Relaxed structures from a DFT study of an adlayer of NH on Si-terminated IrSi(011) (axes b < a < c)

They can include metastable forms and reference structures, such as a clean host or a free molecule. Learned potentials proposed many of the starting structures, and made any amorphous part.

A slab (H23Ir48N23Si48), relaxed in rev-vdW-DF2 with the first 48 atoms held:
142
Lattice="13.176 0 0 -5.5698 11.9409 0 0 0 25" pbc="T T F"
Si 6.923 2.416 6
Si -0.296 2.818 6
Si 2.237 5.401 6
Si 8.194 5.803 6
Si -2.449 8.386 6
Si 3.507 8.788 6
Si 6.04 11.371 6
Si -1.179 11.774 6
Ir 0.398 0.6 6.788
Ir 4.62 2.107 6.788
Ir 8.888 3.585 6.788
Ir -0.066 5.092 6.788
Ir 4.201 6.571 6.788
Ir 8.423 8.078 6.788
Ir -0.485 9.556 6.788
Ir 3.737 11.063 6.788
Ir 6.696 0.194 7.05
Ir 10.963 1.672 7.05
Ir 2.009 3.179 7.05
Ir 6.277 4.657 7.05
Ir -2.677 6.164 7.05
Ir 1.59 7.643 7.05
Ir 5.812 9.15 7.05
Ir -3.096 10.628 7.05
Si 2.703 0.961 7.837
Si 8.66 1.364 7.837
Si 11.193 3.947 7.837
Si 3.973 4.349 7.837
Si 6.506 6.932 7.837
Si -0.713 7.334 7.837
Si 1.82 9.917 7.837
Si 7.777 10.319 7.837
Si 12.434 0.724 8.916
Si 5.215 1.126 8.916
Si 7.747 3.709 8.916
Si 0.528 4.111 8.916
Si 3.061 6.694 8.916
Si 9.018 7.096 8.916
Si -1.625 9.68 8.916
Si 4.331 10.082 8.916
Ir 10.131 0.415 9.704
Ir 1.222 1.894 9.704
Ir 5.444 3.401 9.704
Ir 9.712 4.879 9.704
Ir 0.758 6.386 9.704
Ir 5.025 7.864 9.704
Ir -3.929 9.371 9.704
Ir 0.339 10.849 9.704
Ir 2.8 4.431 9.913
Ir -1.871 7.445 9.949
Ir 6.63 10.466 9.892
Ir -2.296 11.84 9.867
Ir 11.759 2.973 10.047
Ir 7.076 5.919 10.033
Ir 2.449 8.961 9.974
Ir 7.537 1.511 10.1
Si 3.507 2.244 10.599
Si 7.303 8.243 10.688
Si 0.138 8.599 10.663
Si 2.642 11.249 10.732
Si -4.556 11.627 10.685
Si -1.213 5.265 10.791
Si 4.771 5.609 10.762
Si 9.539 2.622 10.862
Si -0.13 1.862 11.72
Si 1.193 5.101 11.708
Si -3.536 8.192 11.729
Si 8.432 4.859 11.791
Si -0.763 10.724 11.818
Si 5.084 11.505 11.812
Si 5.958 2.154 11.866
Si 3.988 7.816 11.936
Ir 1.588 7.445 12.24
Ir 1.903 2.789 12.331
Ir 4.032 0.962 12.419
Ir 6.033 9.301 12.401
Ir -3.132 10.496 12.384
Ir 6.009 4.403 12.478
Ir -2.708 6.073 12.53
Ir 3.302 10.091 12.629
Ir 7.428 11.676 12.64
Ir 1.109 11.863 12.61
Ir 7.821 7.121 12.689
Ir -1.153 8.551 12.7
Ir 8.231 2.657 12.845
Ir -0.621 4.054 12.776
Ir 3.412 5.414 12.762
Ir 10.983 1.639 13.031
N 4.908 8 13.568
N 1.04 1.227 13.696
N -1.18 6.799 13.742
N 1.998 8.876 13.665
N 2.961 3.683 13.875
N 6.556 5.819 13.94
N 7.948 0.89 13.987
N 11.019 3.415 14.034
N 1.951 6.294 13.99
N 6.989 10.167 14.029
N -2.637 9.265 14.058
Si 9.539 0.182 14.235
Si 4.164 2.424 14.215
Si 9.542 4.285 14.19
Si 2.356 0.216 14.341
H 4.582 8.672 14.294
Si 0.402 9.21 14.335
H 0.444 1.691 14.397
N 5.504 3.455 14.392
Si 4.948 6.389 14.373
H 2.584 8.454 14.4
Si 8.69 9.592 14.369
N 9.87 5.847 14.614
Si 0.285 6.286 14.584
H -1.808 6.944 14.565
N 8.211 7.929 14.614
N 3.874 10.469 14.609
N 0.514 10.916 14.565
H 2.404 4.003 14.673
H 7.07 5.315 14.676
H 2.553 6.76 14.721
H 7.355 1.027 14.816
H 6.411 3.249 14.834
H 9.181 6.62 14.838
H -2.164 9.841 14.766
H 6.35 10.434 14.793
N 8.278 3.387 14.885
H 11.556 3.426 14.926
N -0.079 4.631 14.87
H -0.312 11.421 14.911
N 10.85 0.944 15.03
H 7.295 7.891 15.081
H 0.729 4.088 15.193
H 3.063 10.29 15.219
N 3.414 1.265 15.325
N -3.953 10.946 15.413
H 8.582 2.612 15.486
N 0.313 7.838 15.514
H 10.722 1.757 15.641
N 4.246 6.771 15.821
H -4.512 11.263 16.209
H 3.441 1.228 16.348
H 0.92 7.901 16.337
H 4.209 6.09 16.582

A slab (H28Ir48N28Si48), relaxed in rev-vdW-DF2 with the first 48 atoms held:
152
Lattice="13.176 0 0 -5.5698 11.9409 0 0 0 25" pbc="T T F"
Si 6.923 2.416 6
Si -0.296 2.818 6
Si 2.237 5.401 6
Si 8.194 5.803 6
Si -2.449 8.386 6
Si 3.507 8.788 6
Si 6.04 11.371 6
Si -1.179 11.774 6
Ir 0.398 0.6 6.788
Ir 4.62 2.107 6.788
Ir 8.888 3.585 6.788
Ir -0.066 5.092 6.788
Ir 4.201 6.571 6.788
Ir 8.423 8.078 6.788
Ir -0.485 9.556 6.788
Ir 3.737 11.063 6.788
Ir 6.696 0.194 7.05
Ir 10.963 1.672 7.05
Ir 2.009 3.179 7.05
Ir 6.277 4.657 7.05
Ir -2.677 6.164 7.05
Ir 1.59 7.643 7.05
Ir 5.812 9.15 7.05
Ir -3.096 10.628 7.05
Si 2.703 0.961 7.837
Si 8.66 1.364 7.837
Si 11.193 3.947 7.837
Si 3.973 4.349 7.837
Si 6.506 6.932 7.837
Si -0.713 7.334 7.837
Si 1.82 9.917 7.837
Si 7.777 10.319 7.837
Si 12.434 0.724 8.916
Si 5.215 1.126 8.916
Si 7.747 3.709 8.916
Si 0.528 4.111 8.916
Si 3.061 6.694 8.916
Si 9.018 7.096 8.916
Si -1.625 9.68 8.916
Si 4.331 10.082 8.916
Ir 10.131 0.415 9.704
Ir 1.222 1.894 9.704
Ir 5.444 3.401 9.704
Ir 9.712 4.879 9.704
Ir 0.758 6.386 9.704
Ir 5.025 7.864 9.704
Ir -3.929 9.371 9.704
Ir 0.339 10.849 9.704
Ir 2.779 4.42 9.815
Ir 11.78 2.947 9.946
Ir 7.111 5.955 9.93
Ir -1.869 7.464 9.88
Ir 6.601 10.414 9.91
Ir 3.315 0.01 9.965
Ir 7.506 1.465 9.991
Ir 2.386 8.91 9.986
Si 4.818 5.592 10.549
Si -4.601 11.628 10.601
Si 9.398 2.717 10.734
Si -1.052 5.233 10.693
Si 7.366 8.223 10.667
Si 0.074 8.612 10.681
Si 2.683 11.155 10.776
Si 3.398 2.31 10.875
Si 3.643 7.594 11.624
Si 5.878 2.184 11.732
Si 0.105 1.856 11.791
Si -0.858 10.808 11.774
Si 8.547 4.864 12.008
Si 4.901 11.156 12.074
Ir 10.693 1.5 12.225
Ir -2.659 6.133 12.206
Si -3.725 8.338 12.169
Ir 5.654 8.882 12.226
Ir 6.152 4.532 12.294
Ir -3.267 10.619 12.275
Ir 3.433 5.346 12.39
Ir 1.321 7.418 12.382
Ir 7.257 11.573 12.528
Ir 1.225 11.88 12.459
Si 1 5.146 12.553
Ir 4.106 1.008 12.738
Ir -0.899 3.921 12.674
Ir 7.544 6.988 12.727
Ir -1.227 8.607 12.668
Ir 8.108 2.603 12.903
Ir 2.009 3.006 12.941
Ir 3.127 9.654 12.932
N 10.359 0.144 13.736
N 9.525 5.157 13.68
N 6.672 9.86 13.739
N 11.293 2.478 13.837
N 6.018 5.969 13.81
N 4.518 8.295 13.804
N -3.79 9.296 13.771
N -1.827 6.955 13.861
N -2.903 11.856 13.893
N 7.794 0.899 13.973
N 6.433 3.391 13.997
N 3.545 3.997 13.984
N 1.652 8.66 14.005
N 0.861 6.141 14.07
Si 1.377 1.072 14.211
Si 4.328 6.57 14.181
Si 0.214 9.623 14.229
H 11.235 0.204 14.293
N 0.628 11.203 14.327
H 11.962 1.904 14.405
H 9.144 5.837 14.371
H -2.947 9.33 14.397
H 5.966 10.229 14.393
N -0.134 0.381 14.47
Si 10.319 3.783 14.455
H -2.595 7.298 14.459
H -2.471 11.294 14.646
H 7.074 1.183 14.654
N 4.631 1.469 14.687
H 7.08 3.851 14.678
H 6.438 5.568 14.661
H 1.721 6.235 14.693
N 7.942 7.445 14.711
H 4.71 8.831 14.679
H 0.015 11.929 14.743
N -1.199 4.495 14.824
H 3.062 4.464 14.774
H 2.103 8.121 14.785
Si 7.94 9.177 14.785
Si 9.044 0.05 14.924
Si 4.894 3.145 14.882
N -1.292 9.297 14.895
N 3.467 10.299 14.884
N 1.524 2.566 15.009
N 8.818 3.191 14.964
Si -0.677 6.184 14.97
H 7.548 11.544 15.227
H 3.911 1.138 15.339
H -0.558 3.846 15.318
H 7.273 7.034 15.374
N 3.353 6.639 15.518
H 2.852 9.822 15.55
H 8.832 2.341 15.615
H 2.315 2.828 15.611
H -1.271 8.458 15.557
N 7.804 10.115 16.129
N 4.8 3.92 16.327
H 3.495 6.005 16.311
N 9.08 0.851 16.36
N -0.848 6.964 16.386
H 8.347 10.004 16.984
H 9.748 0.662 17.106
H 5.474 3.749 17.076
H -0.27 6.887 17.219

A slab (H28Ir48N28Si48), relaxed in rev-vdW-DF2 with the first 48 atoms held:
152
Lattice="13.176 0 0 -5.5698 11.9409 0 0 0 25" pbc="T T F"
Si 6.923 2.416 6
Si -0.296 2.818 6
Si 2.237 5.401 6
Si 8.194 5.803 6
Si -2.449 8.386 6
Si 3.507 8.788 6
Si 6.04 11.371 6
Si -1.179 11.774 6
Ir 0.398 0.6 6.788
Ir 4.62 2.107 6.788
Ir 8.888 3.585 6.788
Ir -0.066 5.092 6.788
Ir 4.201 6.571 6.788
Ir 8.423 8.078 6.788
Ir -0.485 9.556 6.788
Ir 3.737 11.063 6.788
Ir 6.696 0.194 7.05
Ir 10.963 1.672 7.05
Ir 2.009 3.179 7.05
Ir 6.277 4.657 7.05
Ir -2.677 6.164 7.05
Ir 1.59 7.643 7.05
Ir 5.812 9.15 7.05
Ir -3.096 10.628 7.05
Si 2.703 0.961 7.837
Si 8.66 1.364 7.837
Si 11.193 3.947 7.837
Si 3.973 4.349 7.837
Si 6.506 6.932 7.837
Si -0.713 7.334 7.837
Si 1.82 9.917 7.837
Si 7.777 10.319 7.837
Si 12.434 0.724 8.916
Si 5.215 1.126 8.916
Si 7.747 3.709 8.916
Si 0.528 4.111 8.916
Si 3.061 6.694 8.916
Si 9.018 7.096 8.916
Si -1.625 9.68 8.916
Si 4.331 10.082 8.916
Ir 10.131 0.415 9.704
Ir 1.222 1.894 9.704
Ir 5.444 3.401 9.704
Ir 9.712 4.879 9.704
Ir 0.758 6.386 9.704
Ir 5.025 7.864 9.704
Ir -3.929 9.371 9.704
Ir 0.339 10.849 9.704
Ir 7.498 1.46 9.858
Ir 2.811 4.457 9.934
Ir -1.875 7.43 9.858
Ir 6.614 10.428 9.934
Ir 3.33 0.01 9.96
Ir 11.736 2.908 9.971
Ir 7.133 5.98 9.96
Ir 2.363 8.878 9.971
Si 4.825 5.625 10.631
Si -4.548 11.595 10.631
Si -1.041 5.206 10.672
Si 2.762 11.177 10.672
Si 3.462 2.292 10.76
Si 9.353 2.655 10.778
Si 7.265 8.262 10.76
Si -0.02 8.625 10.778
Si -0.05 1.78 11.713
Si 5.927 2.309 11.706
Si 3.753 7.751 11.713
Si -3.446 8.28 11.706
Si 8.611 4.839 11.944
Si -0.762 10.809 11.944
Ir 6.889 0.174 12.3
Ir 10.607 1.358 12.265
Ir 6.24 4.599 12.313
Ir -2.484 6.144 12.3
Ir 1.234 7.328 12.265
Ir -3.133 10.569 12.313
Si 1.027 5.088 12.447
Si 4.83 11.059 12.447
Ir 3.472 5.522 12.538
Ir 7.275 11.493 12.538
Ir -0.87 3.869 12.635
Ir 2.934 9.84 12.635
Ir 4.145 1.075 12.67
Ir 1.951 2.954 12.69
Ir 7.948 7.045 12.67
Ir 5.754 8.924 12.69
Ir 8.068 2.56 13.016
Ir -1.305 8.53 13.016
N 9.675 4.92 13.513
N 0.302 10.89 13.513
N 3.57 3.791 13.709
N 7.373 9.761 13.709
N 2.615 0.091 13.78
N 11.315 2.395 13.79
N 6.418 6.061 13.78
N 1.942 8.366 13.79
N 10.219 0.083 13.996
N 6.449 3.447 14.037
N 0.846 6.053 13.996
N -2.924 9.418 14.037
N 7.581 0.887 14.073
Si 1.222 1.124 14.075
N -1.792 6.857 14.073
Si 5.025 7.094 14.075
H 9.221 5.565 14.196
H -0.152 11.536 14.196
H 11.963 1.806 14.367
H 2.59 7.777 14.367
H 11.099 0.188 14.537
N 12.977 0.34 14.544
Si 10.39 3.651 14.513
H 3.024 4.166 14.501
H 1.726 6.158 14.537
N 3.604 6.311 14.544
Si 1.018 9.622 14.513
H 6.827 10.136 14.501
H 6.736 1.12 14.641
H 6.8 5.64 14.637
H -2.637 7.091 14.641
H -2.573 11.611 14.637
N 4.778 1.387 14.654
N 8.581 7.357 14.654
N 1.422 2.649 14.793
Si 4.867 3.103 14.78
H 7.045 3.893 14.766
N -1.13 4.368 14.828
N 5.225 8.62 14.793
Si 8.67 9.073 14.78
H -2.328 9.863 14.766
N 2.673 10.338 14.828
Si 8.793 0.066 15.057
N 8.878 3.226 15.108
Si -0.58 6.037 15.057
N -0.495 9.197 15.108
H -0.45 3.697 15.244
H 3.353 9.668 15.244
H 4.097 1.03 15.336
H 3.859 5.566 15.259
H 7.9 7 15.336
H 7.662 11.537 15.259
H 2.224 2.852 15.407
H 6.027 8.823 15.407
H 8.799 2.408 15.77
H -0.574 8.378 15.769
N 4.516 3.998 16.122
N 8.319 9.969 16.122
N 8.799 0.745 16.529
N -0.574 6.715 16.529
H 5.049 3.935 16.991
H -4.324 9.906 16.991
H 9.328 0.487 17.357
H -0.046 6.458 17.357

A slab (H28Ir48N28Si48), relaxed in rev-vdW-DF2 with the first 48 atoms held:
152
Lattice="13.176 0 0 -5.5698 11.9409 0 0 0 25" pbc="T T F"
Si 6.923 2.416 6
Si -0.296 2.818 6
Si 2.237 5.401 6
Si 8.194 5.803 6
Si -2.449 8.386 6
Si 3.507 8.788 6
Si 6.04 11.371 6
Si -1.179 11.774 6
Ir 0.398 0.6 6.788
Ir 4.62 2.107 6.788
Ir 8.888 3.585 6.788
Ir -0.066 5.092 6.788
Ir 4.201 6.571 6.788
Ir 8.423 8.078 6.788
Ir -0.485 9.556 6.788
Ir 3.737 11.063 6.788
Ir 6.696 0.194 7.05
Ir 10.963 1.672 7.05
Ir 2.009 3.179 7.05
Ir 6.277 4.657 7.05
Ir -2.677 6.164 7.05
Ir 1.59 7.643 7.05
Ir 5.812 9.15 7.05
Ir -3.096 10.628 7.05
Si 2.703 0.961 7.837
Si 8.66 1.364 7.837
Si 11.193 3.947 7.837
Si 3.973 4.349 7.837
Si 6.506 6.932 7.837
Si -0.713 7.334 7.837
Si 1.82 9.917 7.837
Si 7.777 10.319 7.837
Si 12.434 0.724 8.916
Si 5.215 1.126 8.916
Si 7.747 3.709 8.916
Si 0.528 4.111 8.916
Si 3.061 6.694 8.916
Si 9.018 7.096 8.916
Si -1.625 9.68 8.916
Si 4.331 10.082 8.916
Ir 10.131 0.415 9.704
Ir 1.222 1.894 9.704
Ir 5.444 3.401 9.704
Ir 9.712 4.879 9.704
Ir 0.758 6.386 9.704
Ir 5.025 7.864 9.704
Ir -3.929 9.371 9.704
Ir 0.339 10.849 9.704
Ir 7.47 1.433 9.84
Ir 2.78 4.411 9.858
Ir -1.877 7.441 9.946
Ir 6.618 10.395 9.918
Ir 3.33 0.008 9.956
Ir -1.371 3.01 9.963
Ir 7.08 5.952 9.981
Ir 2.439 9.002 10.001
Si 9.481 2.623 10.553
Si 4.778 5.571 10.63
Si 0.119 8.643 10.637
Si -4.637 11.658 10.638
Si -1.128 5.268 10.744
Si 3.626 2.281 10.82
Si 7.384 8.173 10.777
Si 2.443 11.252 11.013
Si 8.326 4.687 11.645
Si 3.77 7.703 11.681
Si 4.959 11.17 11.723
Si 0.004 1.894 11.802
Si -0.622 10.873 11.858
Si -3.526 8.211 11.97
Si 1.05 5.331 12.235
Ir -3.316 10.548 12.175
Ir 10.81 1.627 12.294
Ir 10.3 5.962 12.289
Ir 5.81 8.896 12.313
Ir 8.111 2.423 12.441
Ir 1.944 2.995 12.445
Ir 1.472 7.686 12.408
Ir 6.041 4.535 12.466
Ir 3.445 5.532 12.515
Ir -1.175 8.66 12.568
Ir 7.102 11.634 12.62
Si 5.747 2.225 12.704
Ir 3.898 0.938 12.771
Ir -0.875 3.992 12.751
Ir 7.688 6.81 12.982
Ir 3.344 9.874 13.041
Ir 6.862 0.029 13.072
N -3.691 9.128 13.606
N 10.636 3.133 13.748
N -1.783 6.916 13.796
N 6.818 9.992 13.837
N 9.103 5.498 13.907
N 0.975 6.317 13.877
N 4.669 8.387 13.918
N -2.78 11.468 13.858
N 11.408 0.593 14.009
N 2.873 4.004 14.014
N 6.088 5.941 14.014
N 8.379 1.121 14.079
N 1.102 1.932 14.115
N 1.816 8.918 14.087
N 5.583 3.286 14.155
Si 8.954 3.753 14.18
H -2.837 9.163 14.209
Si 4.418 6.671 14.301
H -2.091 10.825 14.347
Si 0.506 10.075 14.367
H 1.793 6.351 14.539
H -2.443 7.343 14.457
N -1.008 9.388 14.451
H 6.074 10.312 14.487
H 12.01 1.198 14.583
H 10.965 2.698 14.637
H 2.124 4.382 14.61
H 0.641 2.65 14.699
Si 8.148 9.298 14.705
H 6.442 3.36 14.799
N -0.515 4.426 14.781
H 6.478 5.443 14.838
H 9.316 6.037 14.768
Si -0.529 6.138 14.759
H 4.928 8.902 14.778
Si 9.877 0.4 14.936
Si 2.043 0.723 14.854
N 3.714 1.476 14.932
H 7.921 1.629 14.878
H 2.212 8.336 14.865
N 3.983 10.663 14.862
N 7.954 7.635 14.98
Si 4.072 3.236 15.088
N 0.72 11.56 15.163
H 4.472 0.895 15.353
H -1.222 4.017 15.404
N 8.04 3.478 15.532
H 7.202 7.307 15.594
H 3.409 10.273 15.617
N 3.493 6.808 15.671
H 1.532 11.758 15.757
N -4.562 10.335 16.028
N -4.469 11.764 16.007
N 10.33 1.23 16.288
H 3.497 6.014 16.326
N -0.635 6.846 16.31
H -0.75 7.862 16.326
H 8.156 3.944 16.432
H 0.326 0.256 16.517
N 4.305 3.902 16.558
H -4.097 9.931 16.841
H 9.621 1.652 16.89
H -0.067 6.507 17.083
H 3.734 3.691 17.375

A slab (H28Ir48N28Si48), relaxed in rev-vdW-DF2 with the first 48 atoms held:
152
Lattice="13.176 0 0 -5.5698 11.9409 0 0 0 25" pbc="T T F"
Si 6.923 2.416 6
Si -0.296 2.818 6
Si 2.237 5.401 6
Si 8.194 5.803 6
Si -2.449 8.386 6
Si 3.507 8.788 6
Si 6.04 11.371 6
Si -1.179 11.774 6
Ir 0.398 0.6 6.788
Ir 4.62 2.107 6.788
Ir 8.888 3.585 6.788
Ir -0.066 5.092 6.788
Ir 4.201 6.571 6.788
Ir 8.423 8.078 6.788
Ir -0.485 9.556 6.788
Ir 3.737 11.063 6.788
Ir 6.696 0.194 7.05
Ir 10.963 1.672 7.05
Ir 2.009 3.179 7.05
Ir 6.277 4.657 7.05
Ir -2.677 6.164 7.05
Ir 1.59 7.643 7.05
Ir 5.812 9.15 7.05
Ir -3.096 10.628 7.05
Si 2.703 0.961 7.837
Si 8.66 1.364 7.837
Si 11.193 3.947 7.837
Si 3.973 4.349 7.837
Si 6.506 6.932 7.837
Si -0.713 7.334 7.837
Si 1.82 9.917 7.837
Si 7.777 10.319 7.837
Si 12.434 0.724 8.916
Si 5.215 1.126 8.916
Si 7.747 3.709 8.916
Si 0.528 4.111 8.916
Si 3.061 6.694 8.916
Si 9.018 7.096 8.916
Si -1.625 9.68 8.916
Si 4.331 10.082 8.916
Ir 10.131 0.415 9.704
Ir 1.222 1.894 9.704
Ir 5.444 3.401 9.704
Ir 9.712 4.879 9.704
Ir 0.758 6.386 9.704
Ir 5.025 7.864 9.704
Ir -3.929 9.371 9.704
Ir 0.339 10.849 9.704
Ir 7.486 1.445 9.897
Ir -1.354 3.003 9.912
Ir 2.777 4.41 9.927
Ir 7.082 5.977 9.926
Ir -1.901 7.42 9.854
Ir 2.419 8.961 9.944
Ir 6.626 10.429 9.986
Ir -2.27 11.916 9.991
Si 9.489 2.69 10.577
Si 4.677 5.653 10.61
Si 0.124 8.583 10.582
Si -4.561 11.586 10.669
Si 3.57 2.206 10.819
Si -1.222 5.266 10.846
Si 7.431 8.228 10.834
Si 2.672 11.17 10.791
Si 1.159 5.202 11.737
Si 8.647 5.419 11.737
Si 3.736 7.811 11.7
Si -0.965 10.62 11.664
Si 0.175 1.842 11.778
Si 5.908 2.271 11.901
Si 4.935 11.246 11.977
Ir 10.982 1.604 12.163
Ir 5.967 4.907 12.318
Ir 1.429 7.606 12.364
Ir 5.673 9.016 12.355
Ir -3.282 10.424 12.388
Ir 1.092 11.919 12.355
Ir 2.165 3.002 12.524
Ir -1.248 8.339 12.455
Ir 8.416 2.254 12.6
Si -3.677 8.142 12.642
Ir -0.55 3.96 12.744
N 7.888 4.208 12.729
Ir 3.326 5.691 12.731
Ir 7.36 11.574 12.683
Ir -2.522 5.984 12.787
Ir 4.092 0.78 12.903
Ir 7.47 7.07 13.029
Ir 3.049 9.85 13.029
N 5.715 3.248 13.438
N 10.273 0.27 13.56
H 8.117 4.53 13.691
N 11.425 2.643 13.849
N -0.154 11.298 13.827
H 6.609 3.19 13.949
N 6.764 9.912 13.874
N 7.439 1.007 13.985
N 3.254 4.048 13.979
N 1.662 6.368 14.008
N 4.491 8.535 13.987
N 1.399 8.986 13.96
N -2.973 11.752 13.966
N 6.021 5.985 14.062
N -1.27 6.992 14.116
N -3.672 9.239 14.086
H 11.1 0.247 14.217
Si 1.177 0.795 14.224
Si -0.312 9.578 14.242
Si 9.813 3.082 14.411
H 11.971 2.015 14.48
N 1.618 2.362 14.464
N 9.921 4.779 14.531
Si 4.47 6.813 14.49
H 6.066 10.307 14.521
H 6.687 1.348 14.608
Si 8.919 0.451 14.722
H 2.554 4.31 14.684
N -0.17 4.471 14.706
H -2.814 9.333 14.715
H 0.01 11.822 14.711
N 12.847 0.337 14.818
N 4.498 1.507 14.829
H 0.933 3.063 14.82
Si 4.59 3.209 14.799
H 2.24 6.816 14.777
H 1.75 8.522 14.819
H 4.682 9.108 14.833
H -2.541 11.24 14.771
H 6.223 5.341 14.884
Si 0.123 6.14 14.92
H -1.799 7.412 14.898
N 7.879 7.476 14.991
Si 7.983 9.192 15.017
N 3.341 10.722 15.035
H 9.373 5.387 15.148
H -1.007 4.21 15.245
H 3.872 1.075 15.516
H 7.366 11.452 15.544
N 9.385 1.875 15.642
H 7.192 7.06 15.628
N -1.234 9.72 15.61
H 2.673 10.307 15.692
N 5.379 4.067 15.963
N 3.744 6.976 15.957
N 0.162 6.918 16.371
H -1.161 9.023 16.359
N 7.74 10.119 16.351
H 9.822 1.835 16.564
H 3.723 6.197 16.616
H 5.126 4.117 16.948
H 0.993 6.9 16.965
H 8.244 10.023 17.23
